Relaxed structures: P-31c Ti6O(10-11) on C2/m CuAl(11-2)

2 cells of Ti6O(10-11) on 2 of CuAl(11-2), with [1-210] along [111]; the film is strained by +4.8% and −3.3% in the plane and −1.6% along its normal. The learned potential PET-MAD placed the film on the substrate, for up to three pairs of terminations. DFT then relaxed up to 6 Å on each side of the interface, with the rest of the substrate held and the rest of the film rigid, and the same atoms of each slab alone.

The interface (50 Al, 50 Cu, 12 O and 72 Ti atoms), relaxed in r2SCAN+rVV10:
184
Lattice="-6.2922 8.5358 0 -6.3123 -8.5358 0 0 0 38.4" pbc="T T F"
Cu -6.455 -5.982 7.417
Cu -6.445 2.553 7.417
Cu -10.775 1.187 7.801
Cu -4.473 1.187 7.801
Al -4.392 -4.879 7.957
Al -4.382 3.657 7.957
Al -11.366 -1.217 8.104
Al -5.064 -1.217 8.104
Cu -9.436 -2.708 8.246
Cu -3.134 -2.708 8.246
Al -8.895 -0.224 8.161
Al -2.592 -0.224 8.161
Al -7.406 -4.098 8.519
Cu -8.611 2.217 8.511
Cu -2.309 2.217 8.511
Al -7.396 4.437 8.519
Al -6.513 -7.732 9.068
Cu -7.289 -1.696 9.097
Al -6.503 0.803 9.068
Cu -7.279 6.84 9.097
Cu -5.278 -3.161 9.582
Cu -5.268 5.375 9.582
Cu -9.499 4.062 10.162
Cu -3.197 4.062 10.162
Al -10.249 1.536 10.251
Al -3.946 1.536 10.251
Al -9.532 -1.975 10.579
Al -3.229 -1.975 10.579
Cu -8.156 0.136 10.727
Cu -1.854 0.136 10.727
Al -7.708 -5.876 10.822
Al -7.698 2.659 10.822
Cu -7.313 -3.4 11.039
Cu -7.303 5.136 11.039
Al -5.935 -1.263 11.129
Al -5.925 7.273 11.129
Al -5.176 -4.789 11.531
Al -5.166 3.746 11.531
Cu -5.979 -7.307 11.602
Cu -5.969 1.229 11.602
Cu -10.226 -0.176 12.145
Cu -3.924 -0.176 12.145
Al -8.976 -4.08 12.696
Cu -8.193 -1.563 12.669
Cu -1.891 -1.563 12.669
Al -8.966 4.455 12.696
Al -8.198 0.922 13.085
Al -1.896 0.922 13.085
Cu -6.849 -5.488 13.209
Cu -6.839 3.048 13.209
Al -6.419 -2.978 13.372
Al -6.409 5.558 13.372
Cu -5.989 -0.468 13.535
Cu -5.978 8.068 13.535
Al -10.932 1.658 13.658
Al -4.63 1.658 13.658
Cu -4.658 -4.423 14.027
Al -10.175 -1.848 14.04
Al -3.888 -1.806 14.077
Cu -4.624 4.149 14.052
Cu -2.573 2.736 14.603
Cu -8.916 2.752 14.67
Cu -6.844 1.323 15.072
Cu -6.884 -7.245 15.244
Al -7.625 -1.202 15.22
Al -1.372 -1.217 15.229
Al -6.858 3.954 15.474
Al -6.776 -4.717 15.585
Cu -5.529 -2.492 15.778
Cu -5.525 6.053 15.765
Al -3.417 -3.756 15.994
Cu -4.718 2.459 15.956
Cu -4.713 -6.144 16.121
Al -9.559 -3.985 16.119
Cu -9.654 -1.436 16.445
Al -9.09 0.918 16.45
Al -2.78 1.047 16.545
Cu -3.356 -1.409 16.619
Al -5.338 -0.059 16.559
Al -11.721 -0.101 16.715
Cu -7.454 -3.035 17.142
Al -6.781 2.099 17.345
Cu -7.599 5.429 17.273
Cu -5.388 4.292 17.543
Al -6.827 -6.513 17.748
Cu -5.292 -4.494 17.862
Al -8.951 3.373 17.966
Al -1.582 -0.812 18.128
Al -7.718 -0.863 18.193
Cu -9.609 -2.885 18.287
Al -4.286 2.384 18.458
Cu -3.325 -2.917 18.703
Cu -10.218 -0.513 18.8
Al -10.755 1.761 18.787
Al -5.689 6.304 18.834
Cu -5.952 0.686 18.938
Al -7.958 -4.369 19.226
Al -5.754 -2.746 19.41
Cu -8.369 1.304 19.391
Cu -2.257 1.579 19.357
Ti -3.858 -0.533 19.537
Ti -6.758 3.482 19.728
Ti -0.155 0.194 20.043
Ti -4.195 4.466 20.281
Ti -6.011 -5.696 20.55
Ti -8.973 -1.757 20.589
Ti -9.58 3.704 20.616
Ti -7.875 6.161 20.716
Ti -6.501 -0.591 20.871
Ti -4.864 1.759 21.116
Ti -10.217 0.987 21.455
Ti -2.148 2.734 21.626
Ti -5.183 6.849 21.555
Ti -7.073 -3.338 21.799
Ti -4.268 -2.342 21.831
O -0.789 -0.776 21.773
O -4.04 3.429 21.981
Ti -2.692 -0.078 22.133
Ti -7.493 1.857 22.063
O -9.366 2.644 22.413
Ti -5.966 4.167 22.375
O -6.153 -1.662 22.573
Ti -6.272 -7.657 22.731
Ti -9.558 -3.392 22.856
Ti -4.921 -5.169 23.008
Ti -8.093 -0.927 23.056
Ti -8.548 4.4 23.216
Ti -5.286 0.037 23.345
Ti -7.116 6.791 23.624
Ti -4.02 2.474 23.772
Ti -7.435 -5.03 24.013
Ti -10.603 -0.772 23.99
Ti -9.327 1.704 24.325
Ti -6.121 -2.592 24.408
Ti -3.323 -1.62 24.619
Ti -6.553 2.637 24.655
Ti -2.003 0.844 24.939
Ti -5.161 5.111 25.009
Ti -5.566 -6.775 25.329
Ti -8.712 -2.507 25.329
Ti -4.115 -4.302 25.66
Ti -7.261 -0.034 25.66
O -7.451 -6.003 25.82
O -10.597 -1.735 25.82
Ti -4.531 0.888 25.985
Ti -7.677 5.156 25.985
Ti -3.029 3.294 26.27
Ti -6.176 7.562 26.27
O -3.289 -2.614 26.468
O -6.435 1.654 26.468
Ti -6.604 -4.337 26.706
Ti -9.75 -0.069 26.706
Ti -5.18 -1.872 26.953
Ti -8.326 2.396 26.953
Ti -2.438 -0.942 27.296
Ti -5.584 3.326 27.296
Ti -7.333 -7.055 27.596
Ti -10.479 -2.787 27.596
Ti -4.565 -6.079 27.897
Ti -7.711 -1.812 27.897
Ti -3.248 -3.572 28.286
Ti -6.394 0.696 28.286
Ti -3.534 1.629 28.529
Ti -6.68 5.897 28.529
Ti -8.48 -4.404 28.985
Ti -11.626 -0.136 28.985
Ti -5.801 -3.485 29.337
Ti -8.947 0.783 29.337
Ti -4.393 -0.94 29.55
Ti -7.539 3.328 29.55
O -7.646 -2.698 29.827
O -10.792 1.57 29.827
Ti -1.688 -0.133 29.898
Ti -4.834 4.135 29.898
Ti -6.442 -6.287 29.98
Ti -9.588 -2.019 29.98
Ti -6.932 -0.969 30.472
O -3.491 0.704 30.458
Ti -10.078 3.299 30.472
O -6.637 4.972 30.458
Ti -2.238 -2.798 30.632
Ti -5.384 1.47 30.632
Ti -2.775 2.441 31.075
Ti -5.922 6.709 31.075

The strained slab of P-31c Ti6O(10-11) alone (12 O and 72 Ti atoms), relaxed in r2SCAN+rVV10:
84
Lattice="-6.2922 8.5358 0 -6.3123 -8.5358 0 0 0 25.6" pbc="T T F"
Ti -3.703 -0.934 7.226
Ti -6.849 3.334 7.226
Ti -1.051 0.288 7.48
Ti -4.197 4.556 7.48
Ti -5.887 -5.856 7.879
Ti -9.033 -1.588 7.879
Ti -6.265 -0.526 8.1
Ti -9.411 3.742 8.1
Ti -4.802 1.785 8.323
Ti -7.948 6.053 8.323
Ti -2.043 2.65 8.782
Ti -5.189 6.918 8.782
Ti -7.034 -3.3 8.889
Ti -10.18 0.967 8.89
O -0.811 -0.8 9.158
O -3.958 3.468 9.158
Ti -4.268 -2.482 9.377
Ti -7.414 1.786 9.377
Ti -2.745 -0.108 9.625
Ti -5.891 4.16 9.625
O -6.132 -1.674 9.795
O -9.278 2.594 9.795
Ti -6.31 -7.642 10.018
Ti -9.456 -3.374 10.018
Ti -4.872 -5.204 10.277
Ti -8.018 -0.937 10.277
Ti -5.293 0.039 10.634
Ti -8.439 4.307 10.634
Ti -3.923 2.502 10.987
Ti -7.069 6.77 10.987
Ti -7.401 -5.064 11.253
Ti -10.547 -0.796 11.253
Ti -6.124 -2.605 11.665
Ti -9.27 1.663 11.665
Ti -3.302 -1.659 11.945
Ti -6.448 2.609 11.945
Ti -1.957 0.823 12.273
Ti -5.103 5.091 12.273
Ti -5.521 -6.798 12.614
Ti -8.667 -2.531 12.614
Ti -4.07 -4.325 12.945
Ti -7.216 -0.057 12.945
O -7.406 -6.027 13.105
O -10.552 -1.759 13.105
Ti -4.486 0.865 13.27
Ti -7.633 5.132 13.27
Ti -2.985 3.271 13.555
Ti -6.131 7.539 13.555
O -3.244 -2.638 13.753
O -6.39 1.63 13.753
Ti -6.559 -4.361 13.99
Ti -9.705 -0.093 13.99
Ti -5.135 -1.895 14.238
Ti -8.281 2.373 14.238
Ti -2.393 -0.965 14.581
Ti -5.539 3.303 14.581
Ti -7.288 -7.079 14.881
Ti -10.434 -2.811 14.881
Ti -4.52 -6.103 15.182
Ti -7.666 -1.835 15.182
Ti -3.203 -3.595 15.571
Ti -6.35 0.673 15.571
Ti -3.489 1.606 15.815
Ti -6.635 5.874 15.815
Ti -8.435 -4.428 16.27
Ti -11.581 -0.16 16.27
Ti -5.756 -3.508 16.622
Ti -8.902 0.76 16.622
Ti -4.348 -0.963 16.835
Ti -7.494 3.305 16.835
O -7.601 -2.722 17.112
O -10.747 1.546 17.112
Ti -1.643 -0.156 17.183
Ti -4.789 4.111 17.183
Ti -6.397 -6.31 17.265
Ti -9.543 -2.042 17.265
O -3.446 0.681 17.743
O -6.593 4.949 17.743
Ti -6.887 -0.993 17.757
Ti -10.033 3.275 17.757
Ti -2.193 -2.822 17.917
Ti -5.339 1.446 17.917
Ti -2.731 2.418 18.36
Ti -5.877 6.686 18.36

The interface (50 Al, 50 Cu, 12 O and 72 Ti atoms), relaxed in r2SCAN+rVV10:
184
Lattice="-6.2922 8.5358 0 -6.3123 -8.5358 0 0 0 38.4" pbc="T T F"
Cu -10.741 1.138 7.47
Cu -4.439 1.138 7.47
Al -4.603 -5.048 7.849
Al -11.357 -1.171 7.805
Al -5.055 -1.171 7.805
Al -8.85 -0.246 7.802
Al -2.548 -0.246 7.802
Al -4.593 3.488 7.849
Cu -9.406 -2.795 7.906
Cu -3.104 -2.795 7.906
Cu -8.658 2.247 8.181
Cu -2.356 2.247 8.181
Al -7.322 -4.212 8.257
Al -7.312 4.324 8.257
Al -6.531 -7.497 8.602
Al -6.521 1.038 8.602
Cu -7.28 -1.73 8.745
Cu -7.27 6.806 8.745
Cu -5.272 -3.147 9.217
Cu -5.262 5.389 9.217
Al -10.244 1.5 9.941
Al -3.941 1.5 9.941
Cu -9.486 4.082 9.852
Cu -3.184 4.082 9.852
Al -9.511 -1.954 10.21
Al -3.209 -1.954 10.21
Cu -8.116 0.141 10.347
Cu -1.814 0.141 10.347
Al -7.729 -5.889 10.509
Al -7.719 2.647 10.509
Cu -7.305 -3.393 10.719
Cu -7.295 5.143 10.719
Al -5.928 -1.25 10.769
Al -5.918 7.286 10.769
Al -5.186 -4.796 11.172
Al -5.176 3.74 11.172
Cu -5.982 -7.312 11.256
Cu -5.972 1.224 11.256
Cu -10.222 -0.186 11.802
Cu -3.919 -0.186 11.802
Cu -8.183 -1.561 12.324
Cu -1.881 -1.561 12.324
Al -8.976 -4.08 12.352
Al -8.966 4.455 12.352
Al -8.198 0.922 12.742
Al -1.896 0.922 12.742
Cu -6.849 -5.488 12.865
Cu -6.839 3.048 12.865
Al -6.419 -2.978 13.028
Al -6.409 5.558 13.028
Cu -5.989 -0.468 13.191
Cu -5.978 8.068 13.191
Al -10.932 1.658 13.315
Al -4.63 1.658 13.315
Cu -4.645 -4.392 13.731
Al -10.164 -1.875 13.704
Al -3.862 -1.875 13.704
Cu -4.635 4.143 13.731
Cu -8.917 2.774 14.276
Cu -2.609 2.77 14.306
Cu -6.893 -7.172 14.82
Cu -6.852 1.346 14.796
Al -7.62 -1.24 14.903
Al -1.384 -1.187 14.865
Al -6.896 3.841 15.284
Al -6.935 -4.697 15.379
Cu -5.542 -2.625 15.367
Cu -5.527 5.935 15.362
Al -11.466 -0.108 15.52
Al -5.066 -0.078 15.542
Cu -4.743 -6.075 15.705
Cu -4.684 2.431 15.722
Al -3.307 -3.96 15.889
Al -3.385 4.498 15.979
Al -8.863 1.017 16.081
Cu -9.64 -1.507 16.161
Al -2.564 1.024 16.168
Cu -3.314 -1.52 16.333
Cu -7.535 5.758 16.823
Cu -7.739 -2.903 16.974
Al -6.384 1.693 17.287
Cu -5.654 4.186 17.438
Al -6.293 -6.802 17.534
Al -5.647 -1.729 17.631
Cu -10.543 0.428 17.688
Cu -5.888 -4.235 17.753
Al -5.31 6.672 17.771
Cu -4.158 0.256 17.952
Al -10.217 2.972 18.007
Cu -3.6 -3.132 18.331
Cu -9.778 -3.387 18.427
Al -8.649 -0.952 18.373
Cu -1.975 1.161 18.524
Al -4.136 2.694 18.548
Al -7.907 4.017 18.53
Cu -8.379 1.475 18.559
Al -1.873 -1.416 18.921
Al -8.002 -4.927 19.076
Cu -6.332 0.035 19.161
Cu -12.236 -0.282 19.433
Ti -7.119 -2.5 19.825
Ti -4.465 -1.44 20.136
Ti -10.438 1.435 20.077
Ti -6.503 2.461 20.066
Ti -6.027 5.283 20.123
Ti -5.1 -4.296 20.604
Ti -3.188 0.972 20.59
Ti -6.744 -6.704 20.696
Ti -9.817 -2.178 20.683
Ti -8.224 0.044 21.001
Ti -8.636 5.223 21.132
Ti -4.142 3.518 21.372
Ti -0.983 -0.907 21.574
O -4.22 -2.715 21.717
Ti -5.515 0.608 21.779
O -7.333 1.692 21.82
Ti -7.702 -4.287 21.974
Ti -10.852 -0.009 22.138
Ti -9.233 2.411 22.239
Ti -6.108 -2.073 22.291
O -9.566 -3.432 22.364
O -6.487 -7.754 22.47
Ti -6.544 3.411 22.637
Ti -3.438 -1.025 22.718
Ti -5.147 5.807 22.891
Ti -2.037 1.499 22.964
Ti -5.588 -6.01 23.153
Ti -8.684 -1.768 23.252
Ti -4.163 -3.707 23.523
Ti -7.398 0.787 23.709
Ti -7.691 5.883 23.861
Ti -4.533 1.759 23.962
Ti -0.119 -0.15 24.322
Ti -3.238 4.166 24.278
Ti -6.73 -3.467 24.588
Ti -9.913 0.869 24.599
Ti -5.394 -0.942 24.859
Ti -8.52 3.278 24.94
Ti -2.644 -0.053 25.254
Ti -5.79 4.215 25.254
Ti -7.506 -6.115 25.584
Ti -10.652 -1.847 25.584
O -4.529 0.719 25.744
O -7.675 4.987 25.744
Ti -4.776 -5.193 25.909
Ti -7.922 -0.926 25.909
Ti -3.274 -2.787 26.194
Ti -6.42 1.481 26.194
O -6.679 -4.428 26.392
O -9.825 -0.16 26.392
Ti -3.682 2.385 26.63
Ti -6.828 6.653 26.63
Ti -8.57 -3.685 26.878
Ti -11.716 0.583 26.878
Ti -5.829 -2.755 27.221
Ti -8.975 1.513 27.221
Ti -4.411 -0.333 27.521
Ti -7.557 3.935 27.521
Ti -1.643 0.643 27.821
Ti -4.789 4.911 27.821
Ti -6.639 -5.385 28.21
Ti -9.785 -1.117 28.21
Ti -3.778 -4.452 28.454
Ti -6.924 -0.184 28.454
Ti -2.412 -1.95 28.909
Ti -5.558 2.318 28.909
Ti -2.879 3.237 29.262
Ti -6.025 7.505 29.262
Ti -7.783 -2.753 29.474
Ti -10.929 1.514 29.474
Ti -5.078 -1.947 29.823
O -1.578 -0.244 29.751
Ti -8.224 2.321 29.823
O -4.724 4.024 29.751
Ti -3.52 0.436 29.905
Ti -6.666 4.704 29.905
Ti -7.176 -7.051 30.396
Ti -10.322 -2.783 30.396
O -6.882 -1.109 30.383
O -10.028 3.159 30.383
Ti -5.628 -4.612 30.556
Ti -8.774 -0.344 30.556
Ti -3.02 -3.64 30.999
Ti -6.166 0.628 30.999

The interface (50 Al, 50 Cu, 12 O and 72 Ti atoms), relaxed in r2SCAN+rVV10:
184
Lattice="-6.2922 8.5358 0 -6.3123 -8.5358 0 0 0 38.4" pbc="T T F"
Al -8.885 -0.203 7.536
Al -2.583 -0.203 7.536
Cu -9.416 -2.716 7.65
Cu -3.113 -2.716 7.65
Al -11.337 -1.076 7.736
Al -5.035 -1.076 7.736
Al -4.781 -5.311 7.944
Al -4.771 3.224 7.944
Al -7.349 -4.239 8.034
Cu -8.746 2.219 8.043
Cu -2.444 2.219 8.043
Al -7.338 4.297 8.034
Al -6.572 -7.479 8.344
Al -6.562 1.057 8.344
Cu -7.29 -1.738 8.509
Cu -7.28 6.798 8.509
Cu -5.279 -3.163 9.001
Cu -5.269 5.372 9.001
Al -10.383 1.096 9.475
Al -4.081 1.096 9.475
Cu -9.459 4.152 9.584
Cu -3.157 4.152 9.584
Al -9.524 -1.92 9.975
Al -3.222 -1.92 9.975
Cu -8.121 0.145 10.117
Cu -1.819 0.145 10.117
Al -7.795 -5.899 10.321
Al -7.785 2.637 10.321
Cu -7.301 -3.393 10.506
Al -5.94 -1.242 10.542
Cu -7.291 5.143 10.506
Al -5.93 7.294 10.542
Al -5.163 -4.84 10.928
Al -5.153 3.696 10.928
Cu -5.992 -7.302 11.027
Cu -5.982 1.233 11.027
Cu -10.226 -0.181 11.607
Cu -3.923 -0.181 11.607
Al -8.989 -4.075 12.139
Cu -8.188 -1.56 12.096
Cu -1.886 -1.56 12.096
Al -8.979 4.461 12.139
Al -8.198 0.922 12.513
Al -1.896 0.922 12.513
Cu -6.849 -5.488 12.637
Cu -6.839 3.048 12.637
Al -6.419 -2.978 12.8
Al -6.409 5.558 12.8
Cu -5.989 -0.468 12.962
Cu -5.978 8.068 12.962
Al -10.932 1.658 13.086
Al -4.63 1.658 13.086
Cu -4.645 -4.392 13.502
Al -10.164 -1.875 13.475
Al -3.862 -1.875 13.475
Cu -4.635 4.143 13.502
Cu -8.908 2.781 14.057
Cu -2.62 2.772 14.062
Cu -6.895 -7.17 14.563
Cu -6.854 1.331 14.578
Al -7.65 -1.216 14.662
Al -1.349 -1.218 14.677
Al -6.907 -4.698 15.108
Al -6.928 3.821 15.08
Cu -5.571 5.923 15.088
Cu -5.546 -2.613 15.179
Al -11.396 -0.044 15.25
Cu -4.68 -6.072 15.434
Al -5.147 -0.128 15.406
Cu -4.717 2.431 15.518
Al -3.372 4.495 15.718
Al -3.377 -4.014 15.764
Al -2.63 0.956 15.822
Cu -9.677 -1.561 15.889
Al -8.866 1.08 15.879
Cu -3.312 -1.52 16.069
Cu -7.647 -2.915 16.719
Cu -7.635 5.611 16.744
Al -6.281 -6.735 17.044
Al -6.366 1.672 17.175
Cu -5.703 4.24 17.21
Cu -5.606 -4.381 17.316
Al -5.486 6.835 17.311
Al -5.44 -1.949 17.606
Cu -10.527 0.518 17.561
Cu -4.236 0.356 17.744
Al -8.516 -0.905 17.854
Cu -9.897 -3.203 18.099
Cu -1.944 1.382 18.078
Al -4.029 2.814 18.087
Cu -3.402 -3.257 18.19
Cu -8.376 1.466 18.316
Al -2.057 -1.132 18.384
Al -7.912 -4.61 18.659
Al -10.333 2.803 18.682
Cu -12.538 0.05 18.817
Cu -6.462 -0.294 18.944
Al -7.663 3.634 18.972
Cu -10.516 -1.2 19.484
Ti -6.208 5.75 19.6
Cu -4.228 -1.157 19.743
Ti -6.43 -6.265 20.052
Ti -5.298 -3.657 20.121
Ti -8.33 -2.283 20.071
Ti -3.002 1.406 20.146
Ti -5.645 1.584 20.456
Ti -2.454 -2.819 20.634
Ti -8.309 0.461 20.57
Ti -4.008 4.045 20.651
Ti -1.026 -0.432 21.02
Ti -10.877 0.559 21.221
Ti -9.424 2.982 21.385
Ti -6.26 -1.18 21.535
Ti -7.554 -4.081 21.584
O -9.409 -3.002 21.73
O -6.389 -7.312 21.829
Ti -6.636 3.972 21.813
Ti -3.545 -0.356 22.124
Ti -5.045 6.304 22.109
O -8.561 4.642 22.336
O -5.409 0.499 22.359
Ti -1.893 1.932 22.379
Ti -5.513 -5.608 22.638
Ti -8.659 -1.307 22.665
Ti -4.168 -3.15 22.799
Ti -7.236 1.21 22.923
Ti -4.529 2.215 23.076
Ti -7.668 6.338 23.205
Ti -6.322 -8.314 23.613
Ti -9.504 -3.889 23.599
Ti -9.783 1.214 23.79
Ti -6.636 -2.935 23.916
Ti -8.523 3.723 24.19
Ti -5.36 -0.454 24.284
Ti -5.71 4.703 24.498
Ti -2.558 0.447 24.576
Ti -7.507 -5.603 24.859
Ti -10.651 -1.374 24.875
Ti -4.757 -4.709 25.206
Ti -7.903 -0.441 25.206
Ti -3.307 -2.236 25.536
Ti -6.453 2.032 25.536
O -6.642 -3.937 25.697
O -9.788 0.331 25.697
Ti -3.723 2.954 25.861
Ti -6.869 7.222 25.861
Ti -8.533 -3.175 26.146
Ti -11.679 1.093 26.146
O -2.48 -0.548 26.344
O -5.626 3.72 26.344
Ti -5.795 -2.271 26.582
Ti -8.941 1.997 26.582
Ti -4.371 0.195 26.83
Ti -7.518 4.462 26.83
Ti -1.63 1.125 27.173
Ti -4.776 5.393 27.173
Ti -6.524 -4.989 27.473
Ti -9.67 -0.721 27.473
Ti -3.756 -4.013 27.773
Ti -6.902 0.255 27.773
Ti -2.44 -1.505 28.162
Ti -5.586 2.762 28.162
Ti -2.725 3.696 28.406
Ti -5.871 7.964 28.406
Ti -7.671 -2.338 28.861
Ti -10.817 1.93 28.861
Ti -4.992 -1.418 29.214
Ti -8.138 2.849 29.214
Ti -3.584 1.126 29.426
Ti -6.73 5.394 29.426
O -3.692 -4.9 29.704
O -6.838 -0.632 29.704
Ti -7.191 -6.602 29.775
Ti -10.338 -2.335 29.775
Ti -5.633 -4.22 29.857
Ti -8.779 0.048 29.857
Ti -2.977 -3.171 30.349
Ti -6.123 1.097 30.349
O -2.683 2.771 30.335
O -5.829 7.039 30.335
Ti -1.429 -0.732 30.508
Ti -4.576 3.536 30.508
Ti -8.279 -4.028 30.951
Ti -11.425 0.24 30.951
